Relaxed structures from a DFT study of the reaction AsH3(g) → AsH2* + H* (dissociative adsorption; AsH2 goes to the Si atom and H to the Ge atom) at the two atoms of one dimer (bare Si and bare Ge) on clean Si(001)-2×1

They can include metastable forms and reference structures, such as a clean host or a free molecule. Learned potentials proposed many of the starting structures, and made any amorphous part.

A slab (AsGeH35Si111), relaxed in r2SCAN+rVV10 with the first 64 atoms held:
148
Lattice="15.3748 0 0 0 15.3748 0 0 0 25" pbc="T T F"
H 1.922 0.789 6
H 5.766 0.789 6
H 9.609 0.789 6
H 13.453 0.789 6
H 1.922 3.055 6
H 5.766 3.055 6
H 9.609 3.055 6
H 13.453 3.055 6
H 1.922 4.633 6
H 5.766 4.633 6
H 9.609 4.633 6
H 13.453 4.633 6
H 1.922 6.899 6
H 5.766 6.899 6
H 9.609 6.899 6
H 13.453 6.899 6
H 1.922 8.476 6
H 5.766 8.476 6
H 9.609 8.476 6
H 13.453 8.476 6
H 1.922 10.742 6
H 5.766 10.742 6
H 9.609 10.742 6
H 13.453 10.742 6
H 1.922 12.32 6
H 5.766 12.32 6
H 9.609 12.32 6
H 13.453 12.32 6
H 1.922 14.586 6
H 5.766 14.586 6
H 9.609 14.586 6
H 13.453 14.586 6
Si 1.922 1.922 6.968
Si 5.766 1.922 6.968
Si 9.609 1.922 6.968
Si 13.453 1.922 6.968
Si 1.922 5.766 6.968
Si 5.766 5.766 6.968
Si 9.609 5.766 6.968
Si 13.453 5.766 6.968
Si 1.922 9.609 6.968
Si 5.766 9.609 6.968
Si 9.609 9.609 6.968
Si 13.453 9.609 6.968
Si 1.922 13.453 6.968
Si 5.766 13.453 6.968
Si 9.609 13.453 6.968
Si 13.453 13.453 6.968
Si 0 1.922 8.327
Si 3.844 1.922 8.327
Si 7.687 1.922 8.327
Si 11.531 1.922 8.327
Si 0 5.766 8.327
Si 3.844 5.766 8.327
Si 7.687 5.766 8.327
Si 11.531 5.766 8.327
Si 0 9.609 8.327
Si 3.844 9.609 8.327
Si 7.687 9.609 8.327
Si 11.531 9.609 8.327
Si 0 13.453 8.327
Si 3.844 13.453 8.327
Si 7.687 13.453 8.327
Si 11.531 13.453 8.327
Si 3.909 0 9.68
Si 7.674 0 9.684
Si 11.593 0 9.684
Si 15.356 0 9.686
Si 3.859 3.843 9.685
Si 7.632 3.845 9.685
Si 11.549 3.842 9.686
Si 15.309 3.843 9.684
Si 3.906 7.687 9.678
Si 7.671 7.687 9.681
Si 11.595 7.687 9.68
Si 15.352 7.687 9.686
Si 3.86 11.531 9.684
Si 7.632 11.53 9.685
Si 11.549 11.533 9.686
Si 15.309 11.531 9.684
Si 1.954 0 10.937
Si 9.64 0 10.946
Si 1.889 3.844 10.943
Si 1.951 7.688 10.934
Si 9.64 7.687 10.934
Si 1.889 11.53 10.942
Si 9.587 3.848 10.951
Si 9.587 11.527 10.951
Si 5.796 0 11.138
Si 13.478 0 11.146
Si 5.739 3.841 11.134
Si 13.424 3.844 11.146
Si 5.791 7.688 11.132
Si 13.476 7.688 11.146
Si 5.739 11.534 11.134
Si 13.424 11.531 11.146
Si 1.922 1.919 12.267
Si 9.608 1.921 12.275
Si 1.919 5.771 12.266
Si 9.612 5.772 12.264
Si 1.919 9.604 12.266
Si 9.613 9.602 12.264
Si 1.922 13.454 12.267
Si 9.608 13.453 12.275
Si 5.768 1.922 12.544
Si 5.769 5.764 12.535
Si 5.769 9.611 12.534
Si 5.768 13.453 12.545
Si 13.444 1.921 12.556
Si 13.434 5.766 12.555
Si 13.434 9.61 12.555
Si 13.444 13.454 12.557
Si 3.743 1.813 13.798
Si 11.418 1.813 13.819
Si 0.105 2.021 13.802
Si 7.787 2.03 13.807
Si 0.098 5.663 13.8
Si 7.809 5.679 13.754
Si 3.744 5.871 13.789
Si 11.408 5.879 13.817
Si 3.745 9.506 13.788
Si 11.409 9.497 13.817
Si 0.098 9.711 13.8
Si 7.809 9.696 13.755
Si 7.788 13.344 13.807
Si 0.105 13.351 13.802
Si 3.742 13.564 13.798
Si 11.417 13.564 13.818
Si 1.004 -0.001 14.538
Si 8.664 0 14.545
Si 2.861 3.843 14.528
Si 10.527 3.849 14.515
Si 0.981 7.687 14.547
Si 2.861 11.534 14.529
Si 10.527 11.528 14.516
Si 8.5 7.687 14.777
Si 0.639 3.843 15.244
Si 8.305 3.867 15.231
Si 3.224 7.689 15.249
Si 0.64 11.53 15.246
Si 8.305 11.508 15.231
Si 3.23 0.001 15.265
Si 10.885 0.001 15.271
Ge 10.92 7.688 15.44
H 5.655 7.689 16.525
As 7.152 7.684 16.781
H 7.298 6.52 17.713
H 7.304 8.838 17.725

A slab (AsGeH35Si111), relaxed in r2SCAN+rVV10 with the first 64 atoms held:
148
Lattice="15.3748 0 0 0 15.3748 0 0 0 25" pbc="T T F"
H 1.922 0.789 6
H 5.766 0.789 6
H 9.609 0.789 6
H 13.453 0.789 6
H 1.922 3.055 6
H 5.766 3.055 6
H 9.609 3.055 6
H 13.453 3.055 6
H 1.922 4.633 6
H 5.766 4.633 6
H 9.609 4.633 6
H 13.453 4.633 6
H 1.922 6.899 6
H 5.766 6.899 6
H 9.609 6.899 6
H 13.453 6.899 6
H 1.922 8.476 6
H 5.766 8.476 6
H 9.609 8.476 6
H 13.453 8.476 6
H 1.922 10.742 6
H 5.766 10.742 6
H 9.609 10.742 6
H 13.453 10.742 6
H 1.922 12.32 6
H 5.766 12.32 6
H 9.609 12.32 6
H 13.453 12.32 6
H 1.922 14.586 6
H 5.766 14.586 6
H 9.609 14.586 6
H 13.453 14.586 6
Si 1.922 1.922 6.968
Si 5.766 1.922 6.968
Si 9.609 1.922 6.968
Si 13.453 1.922 6.968
Si 1.922 5.766 6.968
Si 5.766 5.766 6.968
Si 9.609 5.766 6.968
Si 13.453 5.766 6.968
Si 1.922 9.609 6.968
Si 5.766 9.609 6.968
Si 9.609 9.609 6.968
Si 13.453 9.609 6.968
Si 1.922 13.453 6.968
Si 5.766 13.453 6.968
Si 9.609 13.453 6.968
Si 13.453 13.453 6.968
Si 0 1.922 8.327
Si 3.844 1.922 8.327
Si 7.687 1.922 8.327
Si 11.531 1.922 8.327
Si 0 5.766 8.327
Si 3.844 5.766 8.327
Si 7.687 5.766 8.327
Si 11.531 5.766 8.327
Si 0 9.609 8.327
Si 3.844 9.609 8.327
Si 7.687 9.609 8.327
Si 11.531 9.609 8.327
Si 0 13.453 8.327
Si 3.844 13.453 8.327
Si 7.687 13.453 8.327
Si 11.531 13.453 8.327
Si 3.91 -0.001 9.684
Si 7.669 0.002 9.683
Si 11.59 0 9.683
Si 15.359 0 9.686
Si 3.862 3.843 9.684
Si 7.63 3.845 9.685
Si 11.546 3.845 9.687
Si 15.311 3.843 9.681
Si 3.908 7.688 9.682
Si 7.669 7.686 9.683
Si 11.59 7.688 9.684
Si 15.356 7.687 9.686
Si 3.863 11.532 9.684
Si 7.625 11.53 9.682
Si 11.543 11.529 9.687
Si 15.31 11.532 9.678
Si 1.955 -0.001 10.942
Si 9.633 0 10.942
Si 1.891 3.843 10.939
Si 1.953 7.688 10.941
Si 9.633 7.689 10.942
Si 1.89 11.531 10.934
Si 9.575 11.523 10.948
Si 9.582 3.851 10.954
Si 13.48 0.002 11.139
Si 5.739 3.842 11.139
Si 13.426 3.842 11.14
Si 5.794 7.691 11.14
Si 13.479 7.685 11.142
Si 5.739 11.533 11.14
Si 13.427 11.531 11.134
Si 5.796 15.371 11.144
Si 1.926 1.922 12.268
Si 9.614 1.922 12.272
Si 1.924 5.765 12.266
Si 9.617 5.777 12.281
Si 1.922 9.613 12.265
Si 9.611 9.596 12.274
Si 1.923 13.448 12.266
Si 9.606 13.455 12.258
Si 5.773 1.92 12.549
Si 5.768 5.766 12.542
Si 13.452 5.761 12.55
Si 5.777 9.614 12.547
Si 13.447 9.612 12.542
Si 13.449 13.452 12.542
Si 13.453 1.922 12.55
Si 5.781 13.449 12.555
Si 3.745 1.816 13.802
Si 11.43 1.811 13.81
Si 0.108 2.029 13.802
Si 7.799 2.024 13.805
Si 0.107 5.656 13.801
Si 7.789 5.673 13.803
Si 3.743 5.873 13.797
Si 11.435 5.869 13.815
Si 3.743 9.508 13.796
Si 11.412 9.519 13.772
Si 0.101 9.713 13.794
Si 7.797 9.728 13.816
Si 0.101 13.346 13.795
Si 7.809 13.325 13.815
Si 11.403 13.544 13.757
Si 3.744 13.556 13.8
Si 0.993 -0.001 14.53
Si 2.861 3.844 14.537
Si 10.541 3.843 14.529
Si 0.995 7.686 14.529
Si 8.657 7.7 14.549
Si 2.86 11.532 14.547
Si 8.682 15.362 14.527
Si 10.668 11.531 14.746
Si 10.907 15.353 15.234
Si 0.636 3.843 15.259
Si 8.318 3.849 15.25
Si 3.22 7.691 15.251
Si 0.621 11.529 15.257
Si 8.313 11.527 15.323
Si 3.216 15.373 15.253
Ge 10.949 7.703 15.379
H 13.376 11.559 16.704
As 11.873 11.557 16.847
H 11.663 10.411 17.789
H 11.654 12.728 17.755
